Relaxed structures: P63/mmc Zr3Al3C5(0001) on Fm-3m TiN(100)

9 cells of Zr3Al3C5(0001) on 10 of TiN(100), with [1-100] along [011]; the film is strained by +3.3% and −0.6% in the plane and −0.7% along its normal. The learned potential PET-MAD placed the film on the substrate, for up to three pairs of terminations. DFT then relaxed up to 6 Å on each side of the interface, with the rest of the substrate held and the rest of the film rigid, and the same atoms of each slab alone.

The interface (27 Al, 45 C, 60 N, 60 Ti and 27 Zr atoms), relaxed in r2SCAN+rVV10:
219
Lattice="-5.9858 0 0 -2.9929 -14.9645 0 0 0 38.4" pbc="T T F"
N -5.984 -11.972 6.922
N -2.991 -11.972 6.922
N -5.984 -8.979 6.922
N -2.991 -8.979 6.922
N -5.984 -5.986 6.922
N -2.991 -5.986 6.922
N -5.984 -2.993 6.922
N -2.991 -2.993 6.922
N -5.984 0 6.922
N -2.991 0 6.922
Ti -7.482 -13.471 7.104
Ti -4.489 -13.471 7.104
Ti -7.482 -10.478 7.104
Ti -4.489 -10.478 7.104
Ti -4.489 -7.485 7.104
Ti -1.496 -7.485 7.104
Ti -4.489 -4.492 7.104
Ti -1.496 -4.492 7.104
Ti -4.489 -1.499 7.104
Ti -1.496 -1.499 7.104
N -7.482 -13.47 9.085
N -4.49 -13.47 9.085
Ti -5.988 -11.974 9.105
Ti -2.995 -11.974 9.105
N -7.482 -10.477 9.085
N -4.49 -10.477 9.085
Ti -5.988 -8.981 9.105
Ti -2.995 -8.981 9.105
N -4.49 -7.484 9.085
N -1.497 -7.484 9.085
Ti -5.988 -5.988 9.105
Ti -2.995 -5.988 9.105
N -4.49 -4.491 9.085
N -1.497 -4.491 9.085
Ti -5.988 -2.995 9.105
Ti -2.995 -2.995 9.105
N -4.49 -1.498 9.085
N -1.497 -1.498 9.085
Ti -2.995 -0.002 9.105
Ti -0.002 -0.002 9.105
Ti -7.485 -13.468 11.185
Ti -4.492 -13.468 11.185
N -5.986 -11.973 11.215
N -2.993 -11.973 11.215
Ti -7.485 -10.475 11.185
Ti -4.492 -10.475 11.185
N -5.986 -8.98 11.215
N -2.993 -8.98 11.215
Ti -4.492 -7.482 11.185
Ti -1.499 -7.482 11.185
N -5.986 -5.987 11.215
N -2.993 -5.987 11.215
Ti -4.492 -4.49 11.185
Ti -1.499 -4.49 11.185
N -5.986 -2.994 11.215
N -2.993 -2.994 11.215
Ti -4.492 -1.497 11.185
Ti -1.499 -1.497 11.185
N -2.993 -0.001 11.215
N 0 -0.001 11.215
Ti -2.994 -14.953 13.335
N -7.482 -13.469 13.287
N -4.492 -13.465 13.296
Ti -5.985 -11.98 13.322
Ti -2.996 -11.958 13.347
N -7.48 -10.474 13.287
N -4.496 -10.474 13.304
Ti -5.984 -8.983 13.323
Ti -2.998 -8.971 13.348
N -7.479 -7.482 13.287
N -4.497 -7.483 13.305
Ti -5.984 -5.986 13.323
Ti -2.998 -5.992 13.347
N -4.496 -4.492 13.303
N -1.494 -4.491 13.287
Ti -5.985 -2.988 13.322
Ti -2.996 -3.007 13.347
N -4.493 -1.501 13.296
N -1.496 -1.497 13.287
Ti -2.994 -0.013 13.335
N -2.997 -14.956 15.437
Ti -4.502 -13.48 15.417
Ti -7.482 -13.448 15.4
N -5.986 -11.978 15.443
Ti -7.473 -10.467 15.403
Ti -4.507 -10.485 15.433
N -5.984 -8.982 15.441
Ti -7.471 -7.484 15.404
Ti -4.509 -7.482 15.437
N -5.984 -5.984 15.44
Ti -4.507 -4.48 15.433
Ti -1.487 -4.501 15.402
N -5.986 -2.988 15.442
Ti -4.502 -1.485 15.418
Ti -1.496 -1.519 15.399
N -2.997 -0.01 15.437
N -3.001 -11.964 15.453
N -3.001 -8.976 15.467
N -3.001 -5.99 15.469
N -3.001 -3.003 15.454
N -7.437 -7.482 17.441
Ti -2.984 -14.809 17.528
N -4.52 -13.515 17.54
N -7.481 -13.442 17.47
Ti -2.955 -11.837 17.513
N -7.451 -10.469 17.454
Ti -2.953 -8.914 17.514
N -4.532 -7.484 17.543
Ti -2.954 -6.042 17.515
N -4.528 -4.466 17.549
N -1.463 -4.494 17.451
Ti -2.954 -3.126 17.511
N -4.521 -1.453 17.541
N -1.493 -1.524 17.468
Ti -2.983 -0.158 17.523
Ti -6.014 -12.113 17.627
N -4.528 -10.503 17.55
Ti -6.033 -9.033 17.634
Ti -6.034 -5.941 17.633
Ti -6.015 -2.86 17.629
Al -4.73 -10.714 19.622
Al -4.739 -7.491 19.602
Al -4.73 -4.27 19.619
Al -4.739 -14.004 19.72
Al -4.737 -0.985 19.708
C -8.794 -14.285 19.834
C -5.817 -12.351 19.818
C -5.828 -9.106 19.813
C -5.828 -5.878 19.813
C -5.818 -2.634 19.816
C -2.808 -0.705 19.836
C -2.817 -10.903 19.865
C -2.821 -7.498 19.857
C -2.817 -4.092 19.864
Al -7.768 -12.578 20.044
Al -7.78 -9.195 20.114
Al -1.794 -5.8 20.116
Al -1.783 -2.414 20.052
Al -8.829 -14.259 21.827
Al -5.752 -12.427 21.823
Al -5.735 -9.139 21.82
Al -5.735 -5.848 21.82
Al -5.749 -2.559 21.822
Al -2.846 -0.73 21.828
Al -2.888 -10.882 21.857
Al -2.9 -7.497 21.861
Al -2.89 -4.111 21.857
C -7.797 -9.178 22.436
C -1.812 -5.816 22.434
C -7.791 -12.535 22.461
C -1.805 -2.456 22.457
C -4.804 -14.107 22.592
C -4.817 -10.801 22.626
C -4.821 -7.495 22.631
C -4.818 -4.188 22.627
C -4.805 -0.882 22.596
Zr -6.839 -14.142 24.093
Zr -3.858 -12.494 24.108
Zr -6.826 -10.819 24.083
Zr -3.86 -9.162 24.117
Zr -6.826 -7.493 24.081
Zr -3.86 -5.825 24.117
Zr -0.841 -4.166 24.082
Zr -3.858 -2.492 24.108
Zr -0.853 -0.843 24.092
C -2.836 -14.146 25.333
C -5.829 -12.483 25.333
C -2.836 -10.82 25.333
C -5.829 -9.157 25.333
C -2.836 -7.495 25.333
C -5.829 -5.832 25.333
C -2.836 -4.169 25.333
C -5.829 -2.506 25.333
C -2.836 -0.844 25.333
Zr -4.827 -14.146 26.711
Zr -7.82 -12.483 26.711
Zr -4.827 -10.82 26.711
Zr -1.834 -9.157 26.711
Zr -4.827 -7.495 26.711
Zr -1.834 -5.832 26.711
Zr -4.827 -4.169 26.711
Zr -1.834 -2.506 26.711
Zr -4.827 -0.844 26.711
C -6.823 -14.146 28.104
C -3.83 -12.483 28.104
C -6.823 -10.821 28.104
C -3.83 -9.158 28.104
C -6.823 -7.495 28.104
C -3.83 -5.833 28.104
C -0.837 -4.17 28.104
C -3.83 -2.507 28.104
C -0.837 -0.844 28.104
Zr -8.804 -14.145 29.293
Zr -5.811 -12.483 29.293
Zr -2.818 -10.82 29.293
Zr -5.811 -9.157 29.293
Zr -2.818 -7.495 29.293
Zr -5.811 -5.832 29.293
Zr -2.818 -4.169 29.293
Zr -5.811 -2.506 29.293
Zr -2.818 -0.844 29.293
C -4.86 -14.143 31.079
C -7.853 -12.481 31.079
C -4.86 -10.818 31.079
C -1.867 -9.155 31.079
C -4.86 -7.492 31.079
C -1.867 -5.83 31.079
C -4.86 -4.167 31.079
C -1.867 -2.504 31.079
C -4.86 -0.841 31.079
Al -6.836 -14.143 31.493
Al -3.844 -12.48 31.493
Al -6.836 -10.817 31.493
Al -3.844 -9.155 31.493
Al -6.836 -7.492 31.493
Al -3.844 -5.829 31.493
Al -0.851 -4.166 31.493
Al -3.844 -2.504 31.493
Al -0.851 -0.841 31.493

The strained slab of P63/mmc Zr3Al3C5(0001) alone (27 Al, 45 C and 27 Zr atoms), relaxed in r2SCAN+rVV10:
99
Lattice="-5.9858 0 0 -2.9929 -14.9645 0 0 0 25.6" pbc="T T F"
Al -4.791 -14.146 6.856
Al -7.784 -12.483 6.856
Al -4.791 -10.82 6.856
Al -7.784 -9.158 6.856
Al -4.791 -7.494 6.856
Al -1.798 -5.832 6.856
Al -4.791 -4.169 6.856
Al -1.798 -2.506 6.856
Al -4.791 -0.844 6.856
C -2.834 -14.146 7.034
C -5.827 -12.483 7.034
C -2.834 -10.82 7.034
C -5.827 -9.157 7.035
C -2.834 -7.495 7.034
C -5.827 -5.832 7.034
C -2.834 -4.169 7.034
C -5.827 -2.507 7.034
C -2.834 -0.843 7.034
Al -8.8 -14.145 9.003
Al -5.807 -12.482 9.003
Al -2.814 -10.82 9.003
Al -5.807 -9.157 9.003
Al -2.814 -7.494 9.003
Al -5.807 -5.832 9.003
Al -2.814 -4.169 9.003
Al -5.807 -2.506 9.003
Al -2.814 -0.843 9.003
C -4.819 -14.145 9.874
C -7.812 -12.482 9.874
C -4.819 -10.819 9.874
C -7.812 -9.157 9.874
C -4.819 -7.494 9.874
C -1.826 -5.831 9.874
C -4.819 -4.168 9.874
C -1.826 -2.506 9.874
C -4.819 -0.843 9.874
Zr -6.834 -14.146 11.293
Zr -3.841 -12.484 11.293
Zr -6.834 -10.821 11.293
Zr -3.841 -9.158 11.293
Zr -6.834 -7.495 11.293
Zr -3.841 -5.833 11.293
Zr -0.849 -4.17 11.293
Zr -3.841 -2.507 11.293
Zr -0.849 -0.845 11.293
C -2.833 -14.146 12.59
C -5.825 -12.483 12.59
C -2.832 -10.82 12.59
C -5.825 -9.157 12.59
C -2.833 -7.495 12.59
C -5.825 -5.832 12.59
C -2.832 -4.169 12.59
C -5.825 -2.507 12.59
C -2.832 -0.844 12.59
Zr -4.824 -14.146 13.968
Zr -7.817 -12.483 13.968
Zr -4.824 -10.82 13.968
Zr -7.817 -9.158 13.968
Zr -4.824 -7.495 13.968
Zr -1.831 -5.832 13.968
Zr -4.824 -4.169 13.968
Zr -1.831 -2.507 13.968
Zr -4.824 -0.844 13.968
C -6.819 -14.146 15.361
C -3.826 -12.484 15.361
C -6.819 -10.821 15.361
C -3.826 -9.158 15.361
C -6.819 -7.495 15.361
C -3.826 -5.833 15.361
C -0.834 -4.17 15.361
C -3.826 -2.507 15.361
C -0.834 -0.845 15.361
Zr -8.801 -14.146 16.55
Zr -5.808 -12.483 16.55
Zr -2.815 -10.82 16.55
Zr -5.808 -9.157 16.55
Zr -2.815 -7.495 16.55
Zr -5.808 -5.832 16.55
Zr -2.815 -4.169 16.55
Zr -5.808 -2.506 16.55
Zr -2.815 -0.844 16.55
C -4.856 -14.143 18.336
C -7.849 -12.481 18.336
C -4.856 -10.818 18.336
C -1.863 -9.155 18.336
C -4.856 -7.493 18.336
C -1.863 -5.83 18.336
C -4.856 -4.167 18.336
C -1.863 -2.504 18.336
C -4.856 -0.842 18.336
Al -6.833 -14.143 18.75
Al -3.84 -12.48 18.75
Al -6.833 -10.818 18.75
Al -3.84 -9.155 18.75
Al -6.833 -7.492 18.75
Al -3.84 -5.829 18.75
Al -0.847 -4.167 18.75
Al -3.84 -2.504 18.75
Al -0.847 -0.841 18.75

The interface (27 Al, 45 C, 60 N, 60 Ti and 27 Zr atoms), relaxed in r2SCAN+rVV10:
219
Lattice="-5.9858 0 0 -2.9929 -14.9645 0 0 0 38.4" pbc="T T F"
N -5.984 -11.972 6.868
N -2.991 -11.972 6.868
N -5.984 -8.979 6.868
N -2.991 -8.979 6.868
N -5.984 -5.986 6.868
N -2.991 -5.986 6.868
N -5.984 -2.993 6.868
N -2.991 -2.993 6.868
N -5.984 0 6.868
N -2.991 0 6.868
Ti -7.482 -13.471 7.05
Ti -4.489 -13.471 7.05
Ti -7.482 -10.478 7.05
Ti -4.489 -10.478 7.05
Ti -4.489 -7.485 7.05
Ti -1.496 -7.485 7.05
Ti -4.489 -4.492 7.05
Ti -1.496 -4.492 7.05
Ti -4.489 -1.499 7.05
Ti -1.496 -1.499 7.05
N -7.482 -13.47 9.031
N -4.49 -13.47 9.031
N -7.482 -10.477 9.031
N -4.49 -10.477 9.031
N -4.49 -7.484 9.031
N -1.497 -7.484 9.031
N -4.49 -4.491 9.031
N -1.497 -4.491 9.031
N -4.49 -1.498 9.031
N -1.497 -1.498 9.031
Ti -5.988 -11.974 9.051
Ti -2.995 -11.974 9.051
Ti -5.988 -8.981 9.051
Ti -2.995 -8.981 9.051
Ti -5.988 -5.988 9.051
Ti -2.995 -5.988 9.051
Ti -5.988 -2.995 9.051
Ti -2.995 -2.995 9.051
Ti -2.995 -0.002 9.051
Ti -0.002 -0.002 9.051
Ti -7.485 -13.468 11.131
Ti -4.492 -13.468 11.131
Ti -7.485 -10.475 11.131
Ti -4.492 -10.475 11.131
Ti -4.492 -7.482 11.131
Ti -1.499 -7.482 11.131
Ti -4.492 -4.49 11.131
Ti -1.499 -4.49 11.131
Ti -4.492 -1.497 11.131
Ti -1.499 -1.497 11.131
N -5.986 -11.973 11.161
N -2.993 -11.973 11.161
N -5.986 -8.98 11.161
N -2.993 -8.98 11.161
N -5.986 -5.987 11.161
N -2.993 -5.987 11.161
N -5.986 -2.994 11.161
N -2.993 -2.994 11.161
N -2.993 -0.001 11.161
N 0 -0.001 11.161
N -7.485 -13.47 13.238
N -4.489 -13.47 13.226
N -7.484 -10.475 13.239
N -4.488 -10.474 13.227
N -4.489 -7.481 13.239
N -1.499 -7.481 13.245
N -4.493 -1.5 13.244
N -1.496 -1.499 13.238
Ti -5.992 -11.973 13.272
Ti -2.984 -11.972 13.28
Ti -5.992 -8.979 13.279
Ti -2.986 -8.974 13.285
Ti -5.99 -5.992 13.295
Ti -2.993 -5.98 13.296
N -4.491 -4.49 13.251
N -1.497 -4.491 13.251
Ti -5.986 -3.001 13.296
Ti -2.996 -2.989 13.294
Ti -5.98 -0.006 13.285
Ti -2.999 -0.001 13.277
Ti -4.476 -13.462 15.341
N -5.989 -11.972 15.333
Ti -4.477 -10.484 15.342
N -5.989 -8.98 15.338
N -2.996 0.001 15.337
Ti -7.499 -13.469 15.351
N -2.994 -11.972 15.369
Ti -7.498 -10.474 15.352
N -2.994 -8.979 15.366
Ti -4.486 -7.493 15.373
Ti -1.506 -7.468 15.369
N -5.988 -5.987 15.355
N -2.996 -5.985 15.366
Ti -4.495 -4.503 15.388
Ti -1.501 -4.476 15.387
N -5.989 -2.995 15.365
N -2.996 -2.993 15.355
Ti -4.501 -1.51 15.367
Ti -1.492 -1.488 15.37
N -0.002 -0.001 15.365
Ti -5.975 -14.911 17.302
Ti -5.964 -11.976 17.3
Ti -5.974 -9.039 17.304
Ti -5.973 -6.069 17.343
Ti -2.982 -2.911 17.34
Ti -3.046 -11.97 17.408
Ti -3.023 -8.965 17.388
Ti -2.995 -5.942 17.371
Ti -5.989 -3.034 17.372
Ti -0.031 -0.011 17.389
N -4.484 -13.474 17.456
N -4.485 -10.473 17.458
N -4.485 -7.515 17.546
N -1.492 -1.466 17.54
N -7.491 -13.476 17.633
N -7.491 -10.468 17.633
N -1.506 -7.454 17.637
N -4.498 -4.545 17.639
N -1.505 -4.433 17.638
N -4.499 -1.523 17.637
Al -7.651 -13.583 19.568
Al -7.651 -10.35 19.568
Al -4.693 -8.517 19.642
Al -1.668 -7.105 19.575
Al -4.662 -5.138 19.586
Al -1.67 -3.828 19.586
Al -4.661 -1.864 19.575
Al -1.702 -0.443 19.647
Al -4.721 -11.962 19.702
C -2.738 -11.966 20.183
C -2.735 -8.707 20.193
C -2.727 -5.425 20.226
C -5.721 -3.542 20.225
C -5.728 -0.262 20.192
C -5.712 -13.673 20.33
C -5.711 -10.253 20.328
C -5.713 -6.865 20.253
C -2.719 -2.1 20.255
Zr -3.72 -13.642 21.829
Zr -3.719 -10.286 21.829
Zr -3.698 -6.946 21.839
Zr -0.705 -2.02 21.839
Zr -6.691 -11.966 21.883
Zr -6.685 -8.66 21.871
Zr -6.681 -5.342 21.854
Zr -3.688 -3.624 21.854
Zr -3.693 -0.306 21.872
C -7.7 -13.631 23.084
C -4.713 -11.965 23.087
C -7.7 -10.299 23.084
C -4.71 -8.634 23.082
C -1.713 -6.975 23.078
C -4.705 -5.311 23.077
C -1.712 -3.655 23.077
C -4.706 -1.991 23.078
C -1.717 -0.332 23.082
Zr -5.7 -13.627 24.479
Zr -2.72 -11.966 24.46
Zr -5.7 -10.304 24.479
Zr -2.715 -8.639 24.464
Zr -5.7 -6.98 24.474
Zr -2.709 -5.312 24.471
Zr -5.702 -3.655 24.47
Zr -2.707 -1.987 24.474
Zr -5.708 -0.329 24.463
C -3.698 -13.627 25.852
C -6.691 -11.965 25.852
C -3.698 -10.302 25.852
C -6.691 -8.639 25.852
C -3.698 -6.976 25.852
C -6.691 -5.314 25.852
C -3.698 -3.651 25.852
C -0.705 -1.988 25.852
C -3.698 -0.326 25.852
Zr -7.7 -13.626 27.091
Zr -4.707 -11.963 27.091
Zr -7.7 -10.301 27.091
Zr -4.707 -8.638 27.091
Zr -1.714 -6.975 27.091
Zr -4.707 -5.313 27.091
Zr -1.714 -3.65 27.091
Zr -4.707 -1.987 27.091
Zr -1.714 -0.324 27.091
C -5.687 -13.627 28.514
C -2.694 -11.964 28.514
C -5.687 -10.301 28.514
C -2.694 -8.638 28.514
C -5.687 -6.976 28.514
C -2.694 -5.313 28.514
C -5.687 -3.65 28.514
C -2.694 -1.987 28.514
C -5.687 -0.325 28.514
Al -3.691 -13.626 29.382
Al -6.684 -11.964 29.382
Al -3.691 -10.301 29.382
Al -6.684 -8.638 29.382
Al -3.691 -6.975 29.382
Al -6.684 -5.313 29.382
Al -3.691 -3.65 29.382
Al -0.698 -1.987 29.382
Al -3.691 -0.325 29.382
C -3.706 -13.627 31.348
C -6.699 -11.965 31.348
C -3.706 -10.302 31.348
C -6.699 -8.639 31.348
C -3.706 -6.976 31.348
C -6.699 -5.314 31.348
C -3.706 -3.651 31.348
C -0.713 -1.988 31.348
C -3.706 -0.326 31.348
Al -5.672 -13.627 31.53
Al -2.679 -11.964 31.53
Al -5.672 -10.302 31.53
Al -2.679 -8.639 31.53
Al -5.672 -6.976 31.53
Al -2.679 -5.314 31.53
Al -5.672 -3.651 31.53
Al -2.679 -1.988 31.53
Al -5.672 -0.326 31.53

The strained slab of P63/mmc Zr3Al3C5(0001) alone (27 Al, 45 C and 27 Zr atoms), relaxed in r2SCAN+rVV10:
99
Lattice="-5.9858 0 0 -2.9929 -14.9645 0 0 0 25.6" pbc="T T F"
Al -7.723 -13.633 6.86
Al -4.731 -11.97 6.86
Al -7.723 -10.307 6.86
Al -4.73 -8.645 6.86
Al -1.738 -6.982 6.86
Al -4.73 -5.319 6.86
Al -1.738 -3.656 6.86
Al -4.731 -1.994 6.86
Al -1.737 -0.331 6.86
C -5.743 -13.633 7.336
C -2.75 -11.97 7.335
C -5.743 -10.308 7.335
C -2.75 -8.645 7.335
C -5.743 -6.982 7.335
C -2.75 -5.319 7.335
C -5.743 -3.657 7.336
C -2.751 -1.994 7.335
C -5.743 -0.331 7.335
Zr -3.696 -13.633 9.082
Zr -6.689 -11.97 9.082
Zr -3.696 -10.307 9.082
Zr -6.689 -8.645 9.082
Zr -3.696 -6.982 9.082
Zr -6.689 -5.319 9.083
Zr -3.696 -3.657 9.082
Zr -0.703 -1.994 9.082
Zr -3.696 -0.331 9.083
C -7.702 -13.632 10.269
C -4.709 -11.97 10.269
C -7.702 -10.307 10.269
C -4.709 -8.644 10.269
C -1.716 -6.981 10.269
C -4.709 -5.319 10.269
C -1.716 -3.656 10.269
C -4.709 -1.993 10.269
C -1.716 -0.331 10.269
Zr -5.705 -13.633 11.665
Zr -2.712 -11.97 11.665
Zr -5.705 -10.307 11.665
Zr -2.712 -8.645 11.665
Zr -5.705 -6.982 11.665
Zr -2.712 -5.319 11.665
Zr -5.705 -3.657 11.665
Zr -2.712 -1.994 11.665
Zr -5.705 -0.331 11.665
C -3.701 -13.632 13.045
C -6.694 -11.969 13.045
C -3.701 -10.307 13.045
C -6.694 -8.644 13.045
C -3.702 -6.981 13.045
C -6.694 -5.319 13.045
C -3.701 -3.656 13.045
C -0.709 -1.993 13.045
C -3.701 -0.33 13.045
Zr -7.704 -13.631 14.285
Zr -4.711 -11.968 14.285
Zr -7.704 -10.306 14.285
Zr -4.711 -8.643 14.285
Zr -1.718 -6.98 14.285
Zr -4.711 -5.317 14.285
Zr -1.718 -3.655 14.285
Zr -4.711 -1.992 14.285
Zr -1.718 -0.329 14.285
C -5.69 -13.631 15.708
C -2.697 -11.968 15.708
C -5.69 -10.306 15.708
C -2.697 -8.643 15.708
C -5.69 -6.98 15.708
C -2.697 -5.318 15.708
C -5.69 -3.655 15.708
C -2.697 -1.992 15.708
C -5.69 -0.329 15.708
Al -3.694 -13.631 16.576
Al -6.687 -11.968 16.576
Al -3.694 -10.306 16.576
Al -6.687 -8.643 16.576
Al -3.694 -6.98 16.576
Al -6.687 -5.317 16.576
Al -3.694 -3.655 16.576
Al -0.701 -1.992 16.576
Al -3.694 -0.329 16.576
C -3.71 -13.632 18.542
C -6.702 -11.969 18.542
C -3.709 -10.307 18.542
C -6.702 -8.644 18.542
C -3.709 -6.981 18.542
C -6.702 -5.318 18.542
C -3.709 -3.656 18.542
C -0.717 -1.993 18.542
C -3.71 -0.33 18.542
Al -5.675 -13.632 18.724
Al -2.682 -11.969 18.724
Al -5.675 -10.306 18.724
Al -2.682 -8.644 18.724
Al -5.675 -6.981 18.724
Al -2.682 -5.318 18.724
Al -5.675 -3.656 18.724
Al -2.682 -1.993 18.724
Al -5.675 -0.33 18.724
